Relaxed structures from a DFT study of HF adsorbed on Al-terminated γ-TiAl(110)

They can include metastable forms and reference structures, such as a clean host or a free molecule. Learned potentials proposed many of the starting structures, and made any amorphous part.

A slab (Al48FHTi36), relaxed in rev-vdW-DF2 with the first 48 atoms held:
86
Lattice="12.1905 0 0 -4.0635 11.2331 0 0 0 25" pbc="T T F"
Al 0 1.404 6
Al 4.064 1.404 6
Al 8.127 1.404 6
Al 0 4.212 6
Al 4.064 4.212 6
Al 8.127 4.212 6
Al 0 7.021 6
Al 4.064 7.021 6
Al 8.127 7.021 6
Al 0 9.829 6
Al 4.064 9.829 6
Al 8.127 9.829 6
Ti 2.032 0 7.404
Ti 6.095 0 7.404
Ti 10.159 0 7.404
Ti 2.032 2.808 7.404
Ti 6.095 2.808 7.404
Ti 10.159 2.808 7.404
Ti -2.032 5.617 7.404
Ti 2.032 5.617 7.404
Ti 6.095 5.617 7.404
Ti -2.032 8.425 7.404
Ti 2.032 8.425 7.404
Ti 6.095 8.425 7.404
Al 0 1.404 8.808
Al 4.064 1.404 8.808
Al 8.127 1.404 8.808
Al 0 4.212 8.808
Al 4.064 4.212 8.808
Al 8.127 4.212 8.808
Al 0 7.021 8.808
Al 4.064 7.021 8.808
Al 8.127 7.021 8.808
Al 0 9.829 8.808
Al 4.064 9.829 8.808
Al 8.127 9.829 8.808
Ti 2.032 0 10.212
Ti 6.095 0 10.212
Ti 10.159 0 10.212
Ti 2.032 2.808 10.212
Ti 6.095 2.808 10.212
Ti 10.159 2.808 10.212
Ti -2.032 5.617 10.212
Ti 2.032 5.617 10.212
Ti 6.095 5.617 10.212
Ti -2.032 8.425 10.212
Ti 2.032 8.425 10.212
Ti 6.095 8.425 10.212
Al 4.087 1.405 11.625
Al 8.109 1.403 11.609
Al 4.075 4.218 11.629
Al 8.127 4.227 11.622
Al -0.01 7.001 11.636
Al 4.063 7.018 11.633
Al 8.134 7.043 11.636
Al 0.008 9.821 11.628
Al 4.057 9.816 11.623
Al -0.007 1.404 11.67
Al -0.014 4.183 11.654
Al 8.123 9.858 11.654
Ti 6.137 2.82 13.019
Ti 6.111 5.653 13.022
Ti 2.01 8.387 13.025
Ti 2.068 11.221 13.019
Ti 2.125 0.015 13.064
Ti 10.032 0.043 13.108
Ti 2.122 2.794 13.067
Ti 10.032 2.763 13.108
Ti 2.022 5.577 13.055
Ti 10.144 5.599 13.056
Ti -2.019 8.447 13.057
Ti 6.093 8.46 13.054
Al 0.074 1.403 14.352
Al 4.166 1.407 14.384
H 9.739 1.402 14.395
Al -0.021 4.148 14.359
Al 4.119 4.222 14.364
Al 8.073 4.259 14.369
Al -0.006 6.989 14.371
Al 4.062 7.012 14.353
Al 8.127 7.06 14.367
Al 0.046 9.82 14.37
Al 3.996 9.781 14.365
Al 8.124 9.892 14.358
Al 7.88 1.403 14.72
F 7.955 1.402 16.41

A slab (Al48FHTi36), relaxed in rev-vdW-DF2 with the first 48 atoms held:
86
Lattice="12.1905 0 0 -4.0635 11.2331 0 0 0 25" pbc="T T F"
Al 0 1.404 6
Al 4.064 1.404 6
Al 8.127 1.404 6
Al 0 4.212 6
Al 4.064 4.212 6
Al 8.127 4.212 6
Al 0 7.021 6
Al 4.064 7.021 6
Al 8.127 7.021 6
Al 0 9.829 6
Al 4.064 9.829 6
Al 8.127 9.829 6
Ti 2.032 0 7.404
Ti 6.095 0 7.404
Ti 10.159 0 7.404
Ti 2.032 2.808 7.404
Ti 6.095 2.808 7.404
Ti 10.159 2.808 7.404
Ti -2.032 5.617 7.404
Ti 2.032 5.617 7.404
Ti 6.095 5.617 7.404
Ti -2.032 8.425 7.404
Ti 2.032 8.425 7.404
Ti 6.095 8.425 7.404
Al 0 1.404 8.808
Al 4.064 1.404 8.808
Al 8.127 1.404 8.808
Al 0 4.212 8.808
Al 4.064 4.212 8.808
Al 8.127 4.212 8.808
Al 0 7.021 8.808
Al 4.064 7.021 8.808
Al 8.127 7.021 8.808
Al 0 9.829 8.808
Al 4.064 9.829 8.808
Al 8.127 9.829 8.808
Ti 2.032 0 10.212
Ti 6.095 0 10.212
Ti 10.159 0 10.212
Ti 2.032 2.808 10.212
Ti 6.095 2.808 10.212
Ti 10.159 2.808 10.212
Ti -2.032 5.617 10.212
Ti 2.032 5.617 10.212
Ti 6.095 5.617 10.212
Ti -2.032 8.425 10.212
Ti 2.032 8.425 10.212
Ti 6.095 8.425 10.212
Al 0 1.403 11.637
Al 4.064 1.407 11.634
Al 8.127 1.403 11.637
Al -0.001 4.211 11.637
Al 4.064 4.214 11.637
Al 8.127 4.212 11.637
Al 0 7.019 11.636
Al 4.064 7.022 11.638
Al 8.127 7.021 11.637
Al 0 9.827 11.634
Al 4.064 9.829 11.637
Al 8.127 9.83 11.637
Ti 2.041 0.001 13.044
Ti 6.086 0 13.044
Ti 2.033 2.809 13.05
Ti 6.095 2.809 13.05
Ti 2.032 5.616 13.05
Ti 10.157 5.614 13.049
Ti -2.03 8.424 13.049
Ti 2.029 8.424 13.049
Ti 10.158 2.804 13.051
Ti 6.097 5.62 13.051
Ti 6.096 8.429 13.055
Ti 6.095 11.231 13.057
Al 0.008 1.402 14.369
Al 4.064 1.406 14.371
Al 8.119 1.401 14.37
Al 0 4.21 14.372
Al 4.065 4.215 14.37
Al 8.126 4.211 14.373
Al -0.001 7.018 14.37
Al 4.062 7.023 14.372
Al 8.13 7.023 14.373
Al 0 9.828 14.371
Al 4.049 9.83 14.368
Al 8.142 9.831 14.368
H 6.096 11.063 16.073
F 6.093 11.057 17.024

A slab (Al48FHTi36), relaxed in rev-vdW-DF2 with the first 48 atoms held:
86
Lattice="12.1905 0 0 -4.0635 11.2331 0 0 0 25" pbc="T T F"
Al 0 1.404 6
Al 4.064 1.404 6
Al 8.127 1.404 6
Al 0 4.212 6
Al 4.064 4.212 6
Al 8.127 4.212 6
Al 0 7.021 6
Al 4.064 7.021 6
Al 8.127 7.021 6
Al 0 9.829 6
Al 4.064 9.829 6
Al 8.127 9.829 6
Ti 2.032 0 7.404
Ti 6.095 0 7.404
Ti 10.159 0 7.404
Ti 2.032 2.808 7.404
Ti 6.095 2.808 7.404
Ti 10.159 2.808 7.404
Ti -2.032 5.617 7.404
Ti 2.032 5.617 7.404
Ti 6.095 5.617 7.404
Ti -2.032 8.425 7.404
Ti 2.032 8.425 7.404
Ti 6.095 8.425 7.404
Al 0 1.404 8.808
Al 4.064 1.404 8.808
Al 8.127 1.404 8.808
Al 0 4.212 8.808
Al 4.064 4.212 8.808
Al 8.127 4.212 8.808
Al 0 7.021 8.808
Al 4.064 7.021 8.808
Al 8.127 7.021 8.808
Al 0 9.829 8.808
Al 4.064 9.829 8.808
Al 8.127 9.829 8.808
Ti 2.032 0 10.212
Ti 6.095 0 10.212
Ti 10.159 0 10.212
Ti 2.032 2.808 10.212
Ti 6.095 2.808 10.212
Ti 10.159 2.808 10.212
Ti -2.032 5.617 10.212
Ti 2.032 5.617 10.212
Ti 6.095 5.617 10.212
Ti -2.032 8.425 10.212
Ti 2.032 8.425 10.212
Ti 6.095 8.425 10.212
Al -0.023 1.403 11.625
Al 8.145 1.405 11.607
Al -0.008 4.22 11.628
Al 8.133 4.226 11.622
Al 0.01 7.041 11.635
Al 4.057 6.998 11.636
Al 8.128 7.023 11.633
Al 4.063 9.814 11.621
Al 8.115 9.824 11.629
Al 4.071 1.405 11.669
Al 4.067 4.184 11.654
Al 0.014 9.858 11.654
Ti 10.122 2.821 13.018
Ti -2.009 5.655 13.024
Ti 6.08 8.388 13.021
Ti 6.052 11.222 13.017
Ti 1.944 0.015 13.069
Ti 6.223 0.044 13.106
Ti 1.94 2.792 13.066
Ti 6.224 2.765 13.105
Ti 2.017 5.594 13.056
Ti 6.098 5.58 13.054
Ti 2.049 8.443 13.056
Ti -2.024 8.465 13.054
Al -0.104 1.401 14.382
Al 3.991 1.405 14.353
H 6.526 1.406 14.391
Al 4.066 4.15 14.357
Al -0.047 4.22 14.369
Al 8.195 4.261 14.364
Al 4.065 6.981 14.366
Al 8.129 7.029 14.352
Al 0.006 7.053 14.371
Al 4.118 9.782 14.368
Al 8.071 9.821 14.363
Al 0.021 9.893 14.358
Al 8.378 1.405 14.722
F 8.305 1.406 16.412
